Relaxed structures: P21/c MoO2(10-1) on Cmcm Hf3AlN(001)

2 cells of MoO2(10-1) on 3 of Hf3AlN(001), with [1-11] along [310]; the film is strained by +1.7% and +1.6% in the plane and −2.3% along its normal. The learned potential PET-MAD placed the film on the substrate, for up to three pairs of terminations. DFT then relaxed up to 6 Å on each side of the interface, with the rest of the substrate held and the rest of the film rigid, and the same atoms of each slab alone.

The interface (9 Al, 27 Hf, 20 Mo, 9 N and 40 O atoms), relaxed in r2SCAN+rVV10:
105
Lattice="4.9422 5.6627 0 -4.9422 5.6627 0 0 0 38.4" pbc="T T F"
Al 0.002 2.787 6.914
Al -1.646 8.45 6.914
Al 1.649 8.45 6.914
Hf -1.649 5.165 7.155
Hf 1.646 5.165 7.155
Hf -0.001 10.828 7.155
Hf -3.296 7.123 8.88
Hf -0.001 7.123 8.88
Hf 3.294 7.123 8.88
N -1.648 5.649 9.283
N 1.647 5.649 9.283
N -0.001 11.312 9.283
Hf -3.296 4.194 9.618
Hf -0.001 4.194 9.618
Hf 3.294 4.194 9.618
Hf 0.001 0.471 11.454
Al -1.646 2.783 11.465
Al 1.649 2.783 11.465
Hf -1.647 6.134 11.454
Hf 1.648 6.134 11.454
Al 0.001 8.445 11.465
Hf -3.295 4.207 13.291
Hf 0 4.207 13.291
Hf 3.295 4.207 13.291
N 0 0 13.663
N -1.647 5.663 13.663
N 1.647 5.663 13.663
Hf 3.298 7.116 14.046
Hf -3.294 7.14 14.06
Hf 0 7.137 14.059
Hf -1.619 5.232 15.846
Hf 1.658 5.164 15.849
Al -0.017 2.814 15.931
Al 1.635 8.49 15.888
Hf -0.012 10.894 15.943
Al -1.618 8.507 15.983
N 1.773 5.632 17.845
N -1.706 5.659 17.986
Hf -3.303 7.14 17.958
Hf 0.05 7.16 17.952
Hf 3.276 7.147 18.053
N 0.017 11.293 18.171
Hf 0.011 4.314 18.338
Hf -3.24 4.131 18.408
Hf 3.184 4.304 19.006
O 1.632 7.733 19.353
O 1.336 4.329 19.945
O -3.205 7.299 19.94
O -3.44 4.46 20.289
Mo 0.194 0.337 20.422
Mo 0.251 2.754 20.709
Mo 0.193 5.996 20.672
Mo 0.298 8.457 20.787
O -1.09 9.988 21.071
O -1.01 1.531 21.56
O -0.849 4.538 21.551
O -0.977 7.229 21.669
O 1.642 5.874 21.906
O 1.618 2.979 22.189
O -3.617 5.894 22.156
O 1.676 8.577 22.168
Mo -2.276 4.604 22.933
Mo 2.68 4.542 22.959
Mo -2.374 7.069 23.114
Mo 2.658 7.051 23.11
O -1.275 3.012 23.94
O -1.277 8.687 23.941
O 3.811 5.735 24.09
O -1.192 5.777 24.119
O -3.633 4.391 24.332
O 1.317 4.419 24.305
O 1.192 1.494 24.513
O 1.204 7.136 24.453
Mo 0.161 3.104 25.308
Mo 0.161 8.767 25.308
Mo -4.69 5.595 25.484
Mo 0.253 5.595 25.484
O -0.735 1.554 26.377
O -0.735 7.216 26.377
O -0.828 4.303 26.549
O -0.828 9.966 26.549
O 1.614 2.951 26.647
O 1.614 8.614 26.647
O -3.206 5.689 26.813
O 1.736 5.689 26.813
Mo -2.226 7.303 27.676
Mo 2.716 7.303 27.676
Mo -2.278 4.14 27.806
Mo 2.664 4.14 27.806
O -1.298 5.778 28.782
O 3.644 5.778 28.782
O -1.218 2.829 28.925
O -1.218 8.491 28.925
O -3.641 7.144 29.095
O 1.302 7.144 29.095
O -3.682 4.268 29.269
O 1.26 4.268 29.269
Mo -4.822 5.775 30.01
Mo 0.12 5.775 30.01
Mo 0.186 2.729 30.163
Mo 0.187 8.392 30.163
O -0.392 4.297 31.13
O -0.392 9.96 31.13
O 0.174 1.355 31.468
O 0.174 7.018 31.468

The strained slab of P21/c MoO2(10-1) alone (20 Mo and 40 O atoms), relaxed in r2SCAN+rVV10:
60
Lattice="4.9422 5.6627 0 -4.9422 5.6627 0 0 0 25.6" pbc="T T F"
O 0.1 1.723 6.745
O 0.1 7.386 6.745
O 1.005 4.432 7.168
O 1.004 10.094 7.168
Mo 0.251 0.314 7.964
Mo 0.251 5.976 7.964
Mo 0.322 2.961 8.195
Mo 0.322 8.624 8.195
O -0.824 4.462 8.887
O -0.824 10.125 8.888
O -0.842 1.577 9.117
O -0.842 7.24 9.117
O -3.335 5.898 9.306
O 1.607 5.898 9.307
O 1.74 2.944 9.426
O 1.74 8.607 9.426
Mo -2.238 4.582 10.38
Mo 2.704 4.582 10.38
Mo -2.267 7.064 10.504
Mo 2.675 7.064 10.504
O -1.283 3.029 11.367
O -1.283 8.692 11.367
O -1.166 5.759 11.548
O 3.776 5.759 11.548
O -3.645 4.41 11.674
O 1.298 4.41 11.674
O 1.196 1.496 11.841
O 1.196 7.158 11.841
Mo 0.187 3.113 12.711
Mo 0.187 8.775 12.711
Mo -4.664 5.604 12.886
Mo 0.279 5.604 12.886
O -0.709 1.562 13.78
O -0.709 7.224 13.78
O 1.64 2.959 14.05
O -0.802 4.311 13.952
O 1.64 8.622 14.05
O -0.802 9.974 13.952
O -3.18 5.697 14.216
O 1.762 5.697 14.216
Mo -2.2 7.311 15.079
Mo 2.742 7.311 15.079
Mo -2.252 4.149 15.209
Mo 2.69 4.149 15.209
O -1.272 5.787 16.185
O 3.67 5.787 16.185
O -1.192 2.837 16.328
O -1.192 8.5 16.328
O -3.615 7.153 16.497
O 1.328 7.153 16.497
O -3.656 4.276 16.671
O 1.287 4.276 16.671
Mo -4.796 5.783 17.413
Mo 0.146 5.783 17.413
Mo 0.213 2.738 17.566
Mo 0.213 8.4 17.566
O -0.366 4.305 18.532
O -0.366 9.968 18.532
O 0.2 1.363 18.871
O 0.2 7.026 18.871

The interface (9 Al, 27 Hf, 20 Mo, 9 N and 40 O atoms), relaxed in r2SCAN+rVV10:
105
Lattice="4.9422 5.6627 0 -4.9422 5.6627 0 0 0 38.4" pbc="T T F"
Hf -3.292 4.183 6.979
Hf 0.003 4.183 6.979
Hf 3.297 4.183 6.979
N -1.65 5.598 7.138
N 1.645 5.598 7.138
N -0.002 11.261 7.138
Hf -3.297 7.094 7.585
Hf -0.003 7.094 7.585
Hf 3.292 7.094 7.585
Al 0.007 2.844 9.448
Al -1.641 8.507 9.448
Al 1.654 8.507 9.448
Hf -1.645 5.199 9.468
Hf 1.65 5.199 9.468
Hf 0.002 10.862 9.468
Hf -3.295 7.125 11.319
Hf -0.001 7.125 11.319
Hf 3.294 7.125 11.319
N 0 0 11.67
N -1.647 5.663 11.67
N 1.647 5.663 11.67
Hf -3.295 4.207 12.042
Hf 0 4.207 12.042
Hf 3.295 4.207 12.042
Hf -0.015 0.475 13.886
Al -1.622 2.809 13.926
Al 1.633 2.827 13.897
Hf -1.63 6.136 13.895
Hf 1.643 6.157 13.898
Al -0.012 8.484 13.89
Hf -3.285 4.18 15.765
Hf 3.258 4.222 15.804
Hf 0.044 4.221 15.864
N -1.637 5.665 16.059
N 4.927 5.664 16.069
N 1.655 5.676 16.197
Hf -3.32 7.093 16.366
Hf 0.052 7.139 16.43
Hf 3.258 7.118 16.551
Al 0.037 2.803 18.269
Hf -1.664 5.375 18.273
Al -1.757 8.481 18.349
Hf 0.047 10.769 18.254
Al 1.78 8.487 18.713
Hf 1.55 5.467 18.859
O -0.03 8.68 19.414
O -0.263 5.591 19.844
O 0.194 2.818 20.002
O 4.771 5.618 20.102
Mo 3.55 7.201 20.438
Mo -1.297 3.957 20.74
Mo -1.383 7.206 20.662
Mo -1.299 9.667 20.822
O 2.273 5.498 21.041
O -2.414 5.7 21.53
O 2.419 8.37 21.668
O -2.509 8.397 21.753
O 0.054 7.029 21.921
O -0.173 1.356 22.102
O 0.134 9.75 22.114
O 0.064 4.158 22.205
Mo -3.829 5.753 22.936
Mo 1.112 5.709 22.958
Mo 1.006 2.562 23.123
Mo 1.101 8.213 23.108
O -2.848 4.181 23.956
O 2.086 4.19 23.954
O -2.762 6.928 24.131
O 2.233 6.897 24.102
O 4.674 5.55 24.319
O -0.25 5.587 24.31
O -0.377 8.307 24.446
O -0.389 2.652 24.501
Mo -1.407 4.268 25.311
Mo 3.535 4.268 25.311
Mo -1.315 6.758 25.486
Mo 3.627 6.758 25.486
O -2.303 2.716 26.38
O -2.303 8.379 26.38
O 0.046 4.114 26.65
O -2.396 5.466 26.552
O 2.546 5.466 26.552
O 0.046 9.777 26.65
O 0.168 1.189 26.816
O 0.168 6.852 26.816
Mo 1.148 2.803 27.679
Mo 1.148 8.466 27.679
Mo -3.846 5.303 27.809
Mo 1.096 5.303 27.809
O -2.866 6.941 28.785
O 2.076 6.941 28.785
O -2.786 3.992 28.928
O 2.156 3.992 28.928
O -0.266 2.645 29.098
O -0.266 8.307 29.098
O -0.308 5.431 29.271
O 4.635 5.431 29.271
Mo -1.448 6.938 30.013
Mo 3.495 6.938 30.013
Mo -1.381 3.892 30.166
Mo -1.381 9.555 30.166
O -1.96 5.46 31.133
O 2.983 5.46 31.133
O -1.394 2.518 31.471
O -1.394 8.181 31.471
